Relaxed surfaces of MoRu7 (P-6m2)

Miller indices refer to the conventional cell with roughly a = 5.5 Å, c = 4.3 Å. A slab's termination, or an adsorbate's site, needn't be the most stable one. Unless it was free, the lattice is the bulk crystal's, which may come from another functional.

A (0001) slab with H added as an adsorbate (1 H, 2 Mo and 14 Ru atoms), relaxed in RPBE with the first 8 atoms held:
17
Lattice="5.4955 0 0 -2.7477 4.7592 0 0 0 21.0925" pbc="T T F"
Ru 1.359 0.784 6.144
Ru 4.137 0.784 6.144
Ru 0 3.173 6.14
Ru 2.748 3.19 6.144
Mo 0 0 8.211
Ru -1.35 2.394 8.211
Ru 1.35 2.394 8.211
Ru 0 4.731 8.211
Ru 1.381 0.797 10.385
Ru 4.11 0.789 10.429
Ru 0.004 3.175 10.438
Ru 2.739 3.165 10.429
Mo 0.01 0.006 12.474
Ru -1.368 2.383 12.504
Ru 1.356 2.376 12.533
Ru -0.012 4.745 12.533
H 1.254 3.897 13.627

A (0001) slab with H added as an adsorbate (1 H, 2 Mo and 14 Ru atoms), relaxed in RPBE with the first 8 atoms held:
17
Lattice="5.4955 0 0 -2.7477 4.7592 0 0 0 21.0925" pbc="T T F"
Ru 1.359 0.784 6.144
Ru 4.137 0.784 6.144
Ru 0 3.173 6.14
Ru 2.748 3.19 6.144
Mo 0 0 8.211
Ru -1.35 2.394 8.211
Ru 1.35 2.394 8.211
Ru 0 4.731 8.211
Ru 1.375 0.794 10.425
Ru 4.121 0.794 10.425
Ru 0 3.173 10.406
Ru 2.748 3.172 10.425
Mo 0 0 12.461
Ru -1.359 2.388 12.526
Ru 1.359 2.388 12.526
Ru 0 4.742 12.526
H 2.748 1.586 13.564

A (0001) slab with H added as an adsorbate (1 H, 2 Mo and 14 Ru atoms), relaxed in RPBE with the first 8 atoms held:
17
Lattice="5.4955 0 0 -2.7477 4.7592 0 0 0 21.0925" pbc="T T F"
Ru 1.359 0.784 6.144
Ru 4.137 0.784 6.144
Ru 0 3.173 6.14
Ru 2.748 3.19 6.144
Mo 0 0 8.211
Ru -1.35 2.394 8.211
Ru 1.35 2.394 8.211
Ru 0 4.731 8.211
Ru 1.386 0.8 10.407
Ru 4.121 0.796 10.415
Ru 0.004 3.175 10.42
Ru 2.75 3.171 10.415
Ru -1.363 2.386 12.503
Ru 1.365 2.419 12.529
Ru 0.03 4.731 12.529
Mo 2.718 4.742 12.475
H 1.504 0.869 13.573

A (0001) slab with H added as an adsorbate (1 H, 2 Mo and 14 Ru atoms), relaxed in RPBE with the first 8 atoms held:
17
Lattice="5.4955 0 0 -2.7477 4.7592 0 0 0 21.0925" pbc="T T F"
Ru -1.366 2.384 6.11
Ru 1.366 2.384 6.11
Ru 0 4.75 6.11
Mo 0 0 6.165
Ru 1.391 0.803 8.211
Ru 4.104 0.803 8.211
Ru 0 3.173 8.211
Ru 2.748 3.153 8.211
Mo 0 0 10.444
Ru -1.353 2.392 10.416
Ru 1.353 2.392 10.416
Ru 0 4.735 10.416
Ru 1.376 0.794 12.481
Ru 4.119 0.794 12.481
Ru 0 3.173 12.51
Ru 2.748 3.17 12.481
H 0 3.173 14.16

A (10-10) slab (3 Mo and 21 Ru atoms), relaxed in r2SCAN with the first 8 atoms held:
24
Lattice="4.2926 0 0 0 5.4359 0 0 0 27.13" pbc="T T F"
Ru 2.146 1.34 11.998
Ru 2.146 4.095 11.998
Ru 0 0 12.822
Mo 0 2.718 12.793
Ru 2.146 0 14.362
Ru 2.146 2.718 14.384
Ru 0 1.334 15.132
Ru 0 4.102 15.132
Ru 2.146 1.378 7.363
Ru 2.146 4.058 7.363
Mo 0 0 8.113
Ru 0 2.718 8.114
Ru 2.146 0 9.637
Ru 2.146 2.718 9.632
Ru 0 1.374 10.407
Ru 0 4.062 10.407
Ru 2.146 1.377 16.728
Ru 2.146 4.059 16.728
Mo 0 0 17.525
Ru 0 2.718 17.539
Ru 2.146 2.718 19.04
Ru 2.146 0 19.084
Ru 0 1.37 19.744
Ru 0 4.066 19.744

A (20-21) slab (5 Mo and 35 Ru atoms), relaxed in r2SCAN with the first 8 atoms held:
40
Lattice="5.4359 0 0 2.7179 9.7911 0 0 0 23.2109" pbc="T T F"
Mo 5.436 3.764 11.43
Ru 4.102 8.666 11.418
Ru 6.77 8.666 11.418
Ru 2.718 3.75 11.455
Ru 2.718 1.127 11.774
Ru 5.436 1.117 11.793
Ru 4.058 6.028 11.765
Ru 6.813 6.028 11.765
Ru 1.345 1.135 7.394
Ru 4.092 1.135 7.394
Ru 5.437 6.031 7.407
Mo 2.718 6.077 7.425
Ru 5.435 3.35 7.705
Ru 2.718 3.378 7.696
Ru 4.106 8.274 7.689
Ru 6.765 8.275 7.689
Ru 4.095 4.905 9.343
Ru 6.776 4.904 9.343
Ru 2.718 0.003 9.389
Mo 5.436 0.02 9.354
Ru 1.374 2.261 9.67
Ru 4.061 2.261 9.67
Ru 2.718 7.138 9.69
Ru 5.435 7.146 9.678
Ru 1.401 2.653 13.523
Ru 4.035 2.652 13.524
Ru 2.718 7.5 13.544
Mo 5.436 7.515 13.524
Ru 1.333 0.008 13.839
Ru 4.103 0.007 13.839
Ru 2.718 4.889 13.826
Ru 5.436 4.879 13.87
Mo 2.718 1.367 15.519
Ru 5.436 1.596 15.52
Ru 4.056 6.434 15.521
Ru 6.817 6.433 15.521
Ru 1.4 3.755 15.799
Ru 4.034 3.755 15.799
Ru 5.436 8.63 15.819
Ru 2.717 8.662 15.765

A (0001) slab (3 Mo and 21 Ru atoms), relaxed in r2SCAN with the first 8 atoms held:
24
Lattice="5.4359 0 0 -2.7179 4.7076 0 0 0 25.3114" pbc="T T F"
Ru 1.378 0.795 11.583
Ru 4.058 0.795 11.583
Ru 0 3.138 11.583
Ru 2.718 3.117 11.583
Mo 0 0 13.729
Ru -1.334 2.368 13.729
Ru 1.334 2.368 13.729
Ru 0 4.679 13.729
Ru 1.351 0.78 7.388
Ru 4.084 0.78 7.388
Ru 0 3.138 7.39
Ru 2.718 3.147 7.388
Mo 0 0 9.429
Ru -1.339 2.365 9.417
Ru 1.339 2.365 9.417
Ru 0 4.685 9.417
Ru 1.365 0.788 15.892
Ru 4.071 0.788 15.892
Ru 0 3.138 15.888
Ru 2.718 3.132 15.892
Mo 0 0 17.912
Ru -1.356 2.356 17.947
Ru 1.356 2.356 17.947
Ru 0 4.704 17.947

A (11-21) slab (5 Mo and 35 Ru atoms), relaxed in r2SCAN with the first 16 atoms held:
40
Lattice="6.9264 0 0 0.5272 6.9063 0 0 0 24.9502" pbc="T T F"
Ru 5.072 3.615 10.74
Ru 1.33 0.148 10.771
Mo 2.66 2.465 10.755
Ru 6.368 5.939 10.755
Ru 3.746 0.243 11.883
Ru 6.123 1.395 11.904
Ru 0.527 3.678 11.925
Ru 2.909 4.864 11.904
Ru 0.805 6.08 13.036
Ru 1.574 1.498 13.052
Ru 3.99 2.613 13.067
Mo 5.321 4.93 13.052
Ru 5.042 0.423 14.2
Ru 6.407 2.708 14.179
Ru 1.857 3.86 14.2
Ru 3.188 6.143 14.221
Ru 5.81 2.183 7.45
Ru 1.291 3.391 7.486
Ru 2.668 5.657 7.456
Ru 5.069 6.833 7.453
Ru 2.408 1.18 8.431
Ru 3.729 3.445 8.441
Mo 0.077 0.011 8.481
Ru 6.137 4.658 8.475
Ru 4.772 1.197 9.626
Ru 0.234 2.39 9.604
Ru 1.597 4.685 9.603
Ru 3.998 5.802 9.631
Mo 0.528 0.495 15.341
Ru 2.967 1.64 15.323
Ru 4.25 3.976 15.354
Ru 6.668 5.074 15.356
Ru 5.335 1.671 16.549
Ru 0.778 2.909 16.492
Ru 2.172 5.162 16.498
Ru 4.51 6.33 16.473
Ru 1.847 0.633 17.516
Mo 3.151 2.879 17.459
Ru 5.585 4.119 17.502
Ru 6.921 6.417 17.508

A (10-12) slab (6 Mo and 42 Ru atoms), relaxed in r2SCAN with the first 20 atoms held:
48
Lattice="5.4359 0 0 0 10.3476 0 0 0 25.6449" pbc="T T F"
Ru 1.384 8.219 10.543
Ru 4.052 8.219 10.543
Ru 1.378 1.614 11.196
Ru 4.058 1.614 11.196
Ru 0 6.038 11.538
Mo 2.718 6.064 11.526
Ru 0 9.791 12.186
Ru 2.718 9.81 12.177
Ru 1.334 3.935 12.496
Ru 4.102 3.935 12.496
Ru 1.34 7.678 13.149
Ru 4.095 7.678 13.149
Mo 0 1.781 13.479
Ru 2.718 1.755 13.491
Ru 0 5.527 14.13
Ru 2.718 5.507 14.138
Ru 1.384 10 14.449
Ru 4.052 10 14.449
Ru 1.378 3.395 15.102
Ru 4.058 3.395 15.102
Ru 1.367 10.171 7.461
Ru 4.068 10.171 7.461
Ru 0 4.237 7.762
Mo 2.718 4.278 7.812
Ru 0 8.084 8.353
Ru 2.718 8.095 8.359
Ru 1.342 2.178 8.566
Ru 4.094 2.178 8.566
Ru 1.354 5.92 9.212
Ru 4.082 5.92 9.212
Mo 0 10.339 9.59
Ru 2.718 10.331 9.588
Ru 0 3.711 10.224
Ru 2.718 3.708 10.203
Mo 2.718 7.845 15.43
Ru 0 7.874 15.453
Ru 0 1.226 16.08
Ru 2.718 1.254 16.073
Ru 1.334 5.705 16.45
Ru 4.102 5.705 16.45
Ru 1.355 9.405 17.052
Ru 4.081 9.405 17.052
Mo 0 3.496 17.281
Ru 2.718 3.487 17.319
Ru 2.718 7.339 17.876
Ru 0 7.376 17.881
Ru 1.354 1.468 18.214
Ru 4.082 1.468 18.214

A (30-31) slab (7 Mo and 49 Ru atoms), relaxed in r2SCAN with the first 24 atoms held:
56
Lattice="5.4359 0 0 2.7179 13.7112 0 0 0 24.19" pbc="T T F"
Mo 5.436 4.032 10.248
Ru 1.378 6.321 10.238
Ru 4.058 6.321 10.238
Ru 2.718 4.022 10.275
Ru 2.718 1.477 10.985
Ru 5.436 1.47 11.005
Ru 4.102 12.908 10.971
Ru 6.77 12.908 10.971
Ru 2.718 8.053 11.748
Mo 5.436 8.063 11.722
Ru 4.058 10.352 11.711
Ru 6.813 10.352 11.711
Ru 1.384 3.228 12.445
Ru 4.052 3.228 12.445
Ru 2.718 5.509 12.458
Ru 5.436 5.501 12.479
Ru 1.34 0.673 13.185
Ru 4.095 0.673 13.185
Ru 2.718 12.085 13.222
Mo 5.436 12.095 13.195
Ru 4.052 7.26 13.919
Ru 6.82 7.26 13.919
Ru 2.718 9.54 13.932
Ru 5.436 9.533 13.952
Mo 2.718 9.732 7.429
Ru 5.436 9.695 7.424
Ru 4.086 11.945 7.396
Ru 6.786 11.945 7.395
Ru 1.344 4.867 8.143
Ru 4.091 4.867 8.143
Ru 2.718 7.121 8.104
Ru 5.436 7.095 8.119
Ru 2.718 0.017 8.824
Mo 5.436 0.032 8.825
Ru 1.383 2.282 8.82
Ru 4.052 2.282 8.82
Ru 4.087 8.874 9.498
Ru 6.784 8.874 9.498
Ru 2.718 11.141 9.505
Ru 5.436 11.138 9.497
Mo 2.718 2.42 14.698
Ru 5.436 2.42 14.703
Ru 1.345 4.715 14.662
Ru 4.091 4.715 14.663
Ru 4.065 11.329 15.349
Ru 6.806 11.329 15.349
Ru 2.718 13.561 15.334
Ru 5.436 13.546 15.404
Ru 4.04 8.702 16.023
Ru 6.832 8.702 16.023
Mo 2.718 6.331 16.107
Ru 5.436 6.528 16.075
Ru 5.436 3.885 16.741
Ru 1.338 1.648 16.764
Ru 4.097 1.649 16.764
Ru 2.718 3.877 16.793

A (10-11) slab (4 Mo and 28 Ru atoms), relaxed in r2SCAN with the first 12 atoms held:
32
Lattice="5.4359 0 0 2.7179 6.3709 0 0 0 26.7534" pbc="T T F"
Ru 4.058 4.926 11.512
Ru 6.813 4.926 11.512
Ru 1.384 1.164 12.038
Ru 4.052 1.164 12.038
Ru 2.718 3.179 13.105
Ru 5.436 3.163 13.12
Mo 5.436 5.785 13.634
Ru 2.718 5.763 13.653
Ru 1.34 1.447 14.684
Ru 4.095 1.447 14.684
Ru 4.052 4.056 15.21
Ru 6.82 4.056 15.21
Ru 2.718 0.026 7.444
Mo 5.436 0.074 7.498
Ru 1.378 2.043 8.402
Ru 4.057 2.043 8.402
Ru 4.093 4.664 8.837
Ru 6.779 4.664 8.837
Ru 2.718 0.28 9.921
Ru 5.436 0.265 9.916
Ru 2.718 2.876 10.5
Mo 5.436 2.916 10.502
Ru 2.718 6.068 16.249
Ru 5.436 6.035 16.263
Mo 2.718 2.278 16.811
Ru 5.436 2.314 16.849
Ru 4.072 4.298 17.865
Ru 6.8 4.298 17.865
Ru 1.335 0.612 18.335
Ru 4.101 0.612 18.335
Ru 2.718 2.59 19.271
Ru 5.436 2.597 19.279

A (10-13) slab (8 Mo and 56 Ru atoms), relaxed in r2SCAN with the first 24 atoms held:
64
Lattice="5.4359 0 0 2.7179 14.7608 0 0 0 25.3102" pbc="T T F"
Ru 1.334 3.514 10.708
Ru 4.102 3.514 10.708
Ru 2.718 9.379 11.169
Ru 5.436 9.359 11.175
Ru 2.718 1.221 11.405
Mo 5.436 1.248 11.397
Ru 1.34 7.138 11.85
Ru 4.095 7.138 11.85
Ru 4.102 13.771 12.077
Ru 6.77 13.771 12.077
Ru 2.718 4.855 12.544
Ru 5.436 4.875 12.538
Ru 2.718 11.478 12.774
Mo 5.436 11.505 12.766
Ru 1.378 2.633 13.219
Ru 4.058 2.633 13.219
Ru 4.052 9.267 13.446
Ru 6.82 9.267 13.446
Ru 2.718 0.371 13.907
Ru 5.436 0.351 13.913
Mo 2.718 7.001 14.135
Ru 5.436 6.973 14.143
Ru 4.058 12.89 14.588
Ru 6.813 12.89 14.588
Ru 5.436 14.671 7.425
Mo 2.718 14.72 7.477
Ru 1.353 5.845 7.901
Ru 4.083 5.845 7.901
Ru 4.08 12.551 8.056
Ru 6.791 12.551 8.056
Ru 2.718 3.668 8.52
Ru 5.436 3.677 8.528
Ru 2.718 10.244 8.749
Mo 5.436 10.267 8.78
Ru 1.359 1.406 9.083
Ru 4.077 1.406 9.083
Ru 4.057 8.032 9.325
Ru 6.815 8.032 9.325
Ru 2.718 13.867 9.803
Ru 5.436 13.855 9.798
Mo 2.718 5.745 10.022
Ru 5.436 5.73 10.03
Ru 4.067 11.631 10.481
Ru 6.805 11.631 10.481
Ru 1.34 4.771 14.837
Ru 4.096 4.771 14.837
Ru 2.718 10.637 15.279
Ru 5.436 10.608 15.271
Ru 2.718 2.506 15.515
Mo 5.436 2.49 15.504
Ru 4.078 8.334 15.942
Ru 6.794 8.334 15.942
Ru 1.385 0.237 16.226
Ru 4.051 0.237 16.226
Ru 2.718 6.14 16.545
Ru 5.436 6.136 16.538
Ru 2.718 12.683 16.799
Mo 5.436 12.695 16.76
Ru 1.352 3.817 17.234
Ru 4.084 3.817 17.234
Ru 4.08 10.57 17.426
Ru 6.791 10.57 17.426
Ru 2.718 1.718 17.864
Ru 5.436 1.668 17.865
